Ba4CuAu2Zn (Cm)

Ba4CuAu2Zn was built from Ba4Au3Zn (Pmm2; itself a constructed crystal) by replacing 33.3% of the Au by Cu in an ordered pattern.

How was it computed?
Structure relaxed by PBEsol in the program GPAW. Relaxed separately: the hybrid HSE06 (our DFT code), the machine-learned potential PET-OMAD-S and r2SCAN (our DFT code).

Computing times, on virtual CPUs of a shared AMD EPYC server
Method | k-points | One run
PBEsol (GPAW) | 5×5×5 | not given
r2SCAN (our DFT code) | 5×5×5 | 2.5 min on 2 CPUs
HSE06 (our DFT code) | 5×5×5 | 1.9 min on 16 CPUs
PET-OMAD-S | n/a | under 1 s on 1 CPU
One run is the wall time to compute the 16-atom cell from scratch, at fixed geometry with those k-points, plus any analysis of its bands, orbitals and charges, which differs between methods.

HSE06 tends to make a metal's bands too wide and its moments too large, so a GGA is often nearer to measurement. The density of states is a broadened average over interpolated bands, and can be 20% or more from the value at the Fermi level itself.

Where are the atoms?
Monoclinic, Cm (No. 8), with a = 9.107 Å, b = 9.384 Å, c = 13.008 Å, β = 110.5°
Zn 4b (0.294, 0.258, 0.0873)
Ba 2a (0.003, 0, 0.9998), 2a (0.497, 0, 0.9999), 4b (0.143, 0.253, 0.2853), 2a (0.009, 0, 0.5051), 2a (0.495, 0, 0.5030), 4b (0.138, 0.251, 0.7768)
Au 2a (0.357, 0, 0.7155), 4b (0.287, 0.261, 0.5737), 2a (0.348, 0, 0.2007)
Cu 2a (0.848, 0, 0.6948), 2a (0.845, 0, 0.1864)

What does the calculation predict?
Property | PBEsol | HSE06 | PET-OMAD-S | r2SCAN
Formation energy (eV/atom) | −0.368 | −0.393 | −0.337 | −0.430
Volume per atom (Å³) | 32.54 | 35.47 | 31.99 | 34.09
Bulk modulus (GPa) | n/a | n/a | 25 | n/a
Density of states within 0.4 eV of E_F (states/eV per atom) | 0.75 | 0.64 | n/a | 0.75

It has no band gap in PBEsol. It has none in HSE06 either.

What is known of its stability?
At 0 K, PET-OMAD-S finds no imaginary vibration in a supercell of 64 atoms.